Relaxed structures from a DFT study of these cases, among others:
- the reaction GaCl2* + F* + HCl(g) → GaCl3* + HF(g) at a top Ga atom (originally bonded to 5 F) on amorphous GaF3
- the reaction GaCl3* → Ga vacancy + GaCl3(g) at a top Ga atom (originally bonded to 5 F) on amorphous GaF3
- the reaction Ga* + 3 F* → Ga vacancy + GaF3(g) at a top Ga atom (originally bonded to 5 F) on amorphous GaF3
- the reaction Ga* + 3 F* + 3 HCl(g) → Ga vacancy + GaCl3(g) + 3 HF(g) at a top Ga atom (originally bonded to 5 F) on amorphous GaF3
- the vacancy left by removing a top Ga atom (originally bonded to 5 F) and 3 F on amorphous GaF3
- the reaction GaCl2* + F* + SiCl4(g) → GaCl3* + SiFCl3(g) at a top Ga atom (originally bonded to 5 F) on amorphous GaF3
- the reaction Ga* + 3 F* + 3 SiCl4(g) → Ga vacancy + GaCl3(g) + 3 SiFCl3(g) at a top Ga atom (originally bonded to 5 F) on amorphous GaF3
- a top Ga atom (originally bonded to 5 F) carrying 2 Cl (the surface has 2 F fewer) on amorphous GaF3

They can include metastable forms and reference structures, such as a clean host or a free molecule. Learned potentials proposed many of the starting structures, and made any amorphous part.

A slab (Cl3F69Ga24), relaxed in r2SCAN+rVV10 with the first 37 atoms held:
96
Lattice="11.8 0 0 0 11.8 0 0 0 30" pbc="T T F"
F 5.499 10.3 6
F 2.721 4.565 6.251
F 8.123 4.655 6.911
F 0.906 1.278 6.956
F 5.497 5.391 7.026
F 10.036 0.454 7.3
F 3.39 7.111 7.346
F 7.75 7.463 7.412
Ga 3.699 5.171 7.524
F 10.577 3.028 7.555
Ga 5.578 10.918 7.602
F 7.37 11.511 7.599
F 5.22 0.968 7.843
Ga 7.06 5.948 7.872
F 0.721 6.88 7.936
F 3.733 10.646 8.024
Ga 11.488 1.407 8.189
F 8.195 2.291 8.338
F 4.308 3.477 8.263
Ga 9.163 3.945 8.331
F 10.085 5.64 8.307
F 1.759 9.291 8.547
Ga 8.721 0.465 8.625
Ga 2.305 7.481 8.839
F 2.752 1.047 8.898
F 10.232 8.165 8.928
F 5.935 9.578 8.884
F 2.911 5.622 9.138
F 5.808 6.727 9.138
F 9.158 10.447 9.086
Ga 2.246 11.035 9.052
F 0.512 11.544 9.05
Ga 4.396 1.905 9.258
F 7.716 4.903 9.253
Ga 11.276 6.661 9.362
F 0.51 2.511 9.515
F 10.194 1.097 9.606
F 3.768 8.155 9.836
F 0.295 5.081 9.892
F 9.922 3.666 10
F 4.725 0.174 10.172
F 7.69 0.421 10.219
F 5.961 2.291 10.198
F 1.035 7.486 10.23
Ga 5.654 8.223 10.236
F 7.627 8.21 10.319
Ga 9.286 9.071 10.276
F 3.483 2.795 10.622
F 2.728 10.68 10.812
Ga 11.568 3.573 10.884
F 10.142 6.724 10.893
F 10.884 9.277 11.215
F 8.041 3.067 11.391
F 5.265 9.639 11.393
F 5.878 4.685 11.467
Ga 7.022 1.485 11.591
F 1.534 1.122 11.69
F 1.423 3.791 11.75
F 3.018 5.951 11.744
F 5.451 7.158 11.777
F 8.703 10.082 11.754
Ga 4.344 11.216 11.846
F 11.061 2.157 12.014
F 10.779 4.57 12.25
F 6.084 0.022 12.309
Ga 2.727 2.574 12.323
F 8.373 5.645 12.415
F 11.034 11.494 12.502
F 3.865 1.097 12.589
Ga 4.714 5.58 12.623
F 0.246 6.797 12.643
Ga 7.31 4.18 12.737
F 8.439 0.966 12.806
F 6.258 2.55 12.949
Ga 10.198 6.244 12.854
F 3.841 3.875 13.04
F 2.272 8.289 12.986
Ga 10.193 9.836 12.996
Ga 0.308 1.075 13.144
F 9.595 8.037 13.054
Ga 1.983 6.455 13.235
F 3.558 10.426 13.319
F 1.643 2.284 13.824
F 6.139 5.164 13.828
F 0.082 9.343 13.752
F 8.465 3.377 14.007
F 3.823 6.485 13.961
F 1.35 11.558 14.049
Ga 1.89 9.781 14.054
F 1.517 5.214 14.345
Ga 8.7 1.55 14.536
F 10.134 5.87 14.552
Cl 9.178 10.597 14.775
Cl 10.87 1.756 15.004
F 2.276 9.278 15.653
Cl 7.276 1.336 16.054

A slab (Cl3F69Ga24), relaxed in r2SCAN+rVV10 with the first 37 atoms held:
96
Lattice="11.8 0 0 0 11.8 0 0 0 30" pbc="T T F"
F 5.499 10.3 6
F 2.721 4.565 6.251
F 8.123 4.655 6.911
F 0.906 1.278 6.956
F 5.497 5.391 7.026
F 10.036 0.454 7.3
F 3.39 7.111 7.346
F 7.75 7.463 7.412
Ga 3.699 5.171 7.524
F 10.577 3.028 7.555
Ga 5.578 10.918 7.602
F 7.37 11.511 7.599
F 5.22 0.968 7.843
Ga 7.06 5.948 7.872
F 0.721 6.88 7.936
F 3.733 10.646 8.024
Ga 11.488 1.407 8.189
F 8.195 2.291 8.338
F 4.308 3.477 8.263
Ga 9.163 3.945 8.331
F 10.085 5.64 8.307
F 1.759 9.291 8.547
Ga 8.721 0.465 8.625
Ga 2.305 7.481 8.839
F 2.752 1.047 8.898
F 10.232 8.165 8.928
F 5.935 9.578 8.884
F 2.911 5.622 9.138
F 5.808 6.727 9.138
F 9.158 10.447 9.086
Ga 2.246 11.035 9.052
F 0.512 11.544 9.05
Ga 4.396 1.905 9.258
F 7.716 4.903 9.253
Ga 11.276 6.661 9.362
F 0.51 2.511 9.515
F 10.194 1.097 9.606
F 3.764 8.158 9.837
F 0.29 5.077 9.889
F 9.912 3.664 10.005
F 4.717 0.166 10.168
F 7.709 0.441 10.241
F 5.957 2.276 10.237
F 1.038 7.483 10.226
Ga 5.644 8.22 10.241
F 7.617 8.208 10.326
Ga 9.27 9.06 10.256
F 3.478 2.776 10.634
F 2.72 10.677 10.816
Ga 11.56 3.57 10.885
F 10.127 6.708 10.873
F 10.903 9.242 11.152
F 5.259 9.639 11.395
F 8.074 3.052 11.469
F 5.913 4.658 11.514
Ga 7.041 1.485 11.64
F 1.523 1.12 11.676
F 1.418 3.794 11.741
F 3.033 5.93 11.734
F 8.733 10.099 11.73
F 5.444 7.143 11.772
Ga 4.335 11.222 11.843
F 11.044 2.166 12.021
F 6.067 0.026 12.318
Ga 2.693 2.563 12.336
F 10.786 4.586 12.252
F 8.375 5.672 12.43
F 11.066 11.45 12.385
F 3.837 1.091 12.611
Ga 4.718 5.557 12.629
F 0.264 6.808 12.585
Ga 7.34 4.178 12.82
Ga 10.211 6.266 12.827
F 8.421 0.887 12.874
Ga 10.26 9.812 12.908
F 6.289 2.544 13.013
F 9.578 8.056 12.982
F 2.303 8.283 12.974
Ga 0.274 1.044 13.118
F 3.824 3.851 13.051
Ga 1.985 6.45 13.213
F 3.569 10.428 13.326
F 0.111 9.31 13.702
F 1.534 2.279 13.816
F 6.124 5.185 13.858
F 3.811 6.466 13.959
Ga 1.909 9.774 14.042
F 1.323 11.538 14.028
F 1.493 5.211 14.312
F 10.804 1.283 14.508
Cl 8.778 3.502 14.47
Ga 8.918 1.173 14.643
F 10.232 6.05 14.554
Cl 9.287 10.518 14.761
F 2.266 9.275 15.648
Cl 7.773 1.006 16.413

A slab (Cl3F69Ga24), relaxed in r2SCAN+rVV10 with the first 37 atoms held:
96
Lattice="11.8 0 0 0 11.8 0 0 0 30" pbc="T T F"
F 5.499 10.3 6
F 2.721 4.565 6.251
F 8.123 4.655 6.911
F 0.906 1.278 6.956
F 5.497 5.391 7.026
F 10.036 0.454 7.3
F 3.39 7.111 7.346
F 7.75 7.463 7.412
Ga 3.699 5.171 7.524
F 10.577 3.028 7.555
Ga 5.578 10.918 7.602
F 7.37 11.511 7.599
F 5.22 0.968 7.843
Ga 7.06 5.948 7.872
F 0.721 6.88 7.936
F 3.733 10.646 8.024
Ga 11.488 1.407 8.189
F 8.195 2.291 8.338
F 4.308 3.477 8.263
Ga 9.163 3.945 8.331
F 10.085 5.64 8.307
F 1.759 9.291 8.547
Ga 8.721 0.465 8.625
Ga 2.305 7.481 8.839
F 2.752 1.047 8.898
F 10.232 8.165 8.928
F 5.935 9.578 8.884
F 2.911 5.622 9.138
F 5.808 6.727 9.138
F 9.158 10.447 9.086
Ga 2.246 11.035 9.052
F 0.512 11.544 9.05
Ga 4.396 1.905 9.258
F 7.716 4.903 9.253
Ga 11.276 6.661 9.362
F 0.51 2.511 9.515
F 10.194 1.097 9.606
F 3.764 8.162 9.833
F 0.276 5.076 9.907
F 9.908 3.646 10.007
F 4.725 0.177 10.172
F 7.702 0.449 10.231
F 5.965 2.298 10.207
F 1.032 7.483 10.227
Ga 5.65 8.224 10.232
F 7.623 8.206 10.321
Ga 9.279 9.063 10.265
F 3.483 2.793 10.625
F 2.729 10.682 10.814
Ga 11.55 3.558 10.897
F 10.108 6.718 10.871
F 10.897 9.267 11.189
F 5.291 9.649 11.377
F 8.051 3.088 11.483
F 5.87 4.685 11.499
Ga 7.026 1.505 11.615
F 1.513 1.137 11.668
F 1.406 3.787 11.75
F 2.991 5.939 11.71
F 8.719 10.103 11.727
F 5.42 7.165 11.769
Ga 4.353 11.212 11.847
F 11.052 2.166 12.074
F 10.751 4.577 12.25
F 6.081 0.032 12.312
Ga 2.716 2.571 12.32
F 8.336 5.669 12.431
F 11.018 11.483 12.497
F 3.836 1.077 12.594
Ga 4.674 5.594 12.612
F 0.207 6.817 12.593
F 8.43 0.932 12.826
Ga 7.268 4.194 12.821
Ga 10.164 6.254 12.827
F 2.225 8.294 12.872
F 6.218 2.549 12.961
F 3.812 3.883 13.041
F 9.554 8.052 12.998
Ga 10.214 9.817 12.951
Ga 0.321 1.051 13.148
Ga 1.936 6.457 13.185
F 3.619 10.363 13.311
F 1.633 2.273 13.824
F 6.062 5.231 13.846
F 0.065 9.35 13.771
F 3.751 6.519 13.929
F 1.435 11.516 13.94
Ga 1.919 9.739 14.004
F 1.461 5.212 14.287
F 10.175 6.002 14.55
Ga 8.754 1.155 14.635
Cl 8.541 3.497 14.575
Cl 9.078 10.493 14.733
Cl 10.964 1.408 15.115
F 2.276 9.178 15.589
F 7.541 0.916 15.844

A slab (Cl3F69Ga24), relaxed in r2SCAN+rVV10 with the first 37 atoms held:
96
Lattice="11.8 0 0 0 11.8 0 0 0 30" pbc="T T F"
F 5.499 10.3 6
F 2.721 4.565 6.251
F 8.123 4.655 6.911
F 0.906 1.278 6.956
F 5.497 5.391 7.026
F 10.036 0.454 7.3
F 3.39 7.111 7.346
F 7.75 7.463 7.412
Ga 3.699 5.171 7.524
F 10.577 3.028 7.555
Ga 5.578 10.918 7.602
F 7.37 11.511 7.599
F 5.22 0.968 7.843
Ga 7.06 5.948 7.872
F 0.721 6.88 7.936
F 3.733 10.646 8.024
Ga 11.488 1.407 8.189
F 8.195 2.291 8.338
F 4.308 3.477 8.263
Ga 9.163 3.945 8.331
F 10.085 5.64 8.307
F 1.759 9.291 8.547
Ga 8.721 0.465 8.625
Ga 2.305 7.481 8.839
F 2.752 1.047 8.898
F 10.232 8.165 8.928
F 5.935 9.578 8.884
F 2.911 5.622 9.138
F 5.808 6.727 9.138
F 9.158 10.447 9.086
Ga 2.246 11.035 9.052
F 0.512 11.544 9.05
Ga 4.396 1.905 9.258
F 7.716 4.903 9.253
Ga 11.276 6.661 9.362
F 0.51 2.511 9.515
F 10.194 1.097 9.606
F 3.764 8.157 9.832
F 0.278 5.073 9.875
F 9.909 3.659 10.006
F 4.726 0.201 10.207
F 7.683 0.43 10.213
F 5.977 2.309 10.181
F 1.029 7.468 10.24
Ga 5.65 8.224 10.231
F 7.629 8.171 10.296
Ga 9.266 9.06 10.252
F 3.507 2.859 10.599
F 2.748 10.71 10.805
Ga 11.561 3.574 10.887
F 10.198 6.74 10.956
F 10.897 9.229 11.172
F 5.299 9.644 11.366
F 1.489 1.265 11.475
F 8.045 3.073 11.483
F 5.902 4.672 11.487
Ga 7.001 1.494 11.597
F 3.011 6.113 11.705
F 1.401 3.853 11.762
F 5.426 7.157 11.782
F 8.694 10.004 11.755
Ga 4.33 11.191 11.896
F 11.027 2.193 12.053
F 10.741 4.585 12.242
F 6.066 0.032 12.323
Ga 2.689 2.57 12.25
F 10.938 11.494 12.291
F 2.14 8.764 12.439
F 8.352 5.662 12.515
F 3.799 1.09 12.565
Ga 4.685 5.549 12.564
F 8.435 0.868 12.737
F 0.428 6.563 12.826
F 6.187 2.54 12.939
Ga 7.304 4.142 12.872
Ga 10.18 6.234 12.885
Ga 10.256 9.836 12.913
Ga 0.316 0.985 12.973
F 3.746 3.918 13.007
Ga 2.137 7.046 13.09
F 9.673 8.055 13.13
F 1.521 11.416 13.3
F 3.782 10.336 13.426
F 1.593 2.215 13.74
F 6.044 5.185 13.84
F 3.73 6.445 13.924
F 11.792 9.484 13.89
Ga 1.932 9.796 14.131
F 9.292 10.7 14.227
Ga 8.812 0.816 14.54
Cl 8.573 3.322 14.548
F 10.262 5.921 14.593
F 1.936 7.957 14.703
Cl 11.013 1.129 15.011
F 2.124 10.439 15.726
Cl 7.359 0.424 16
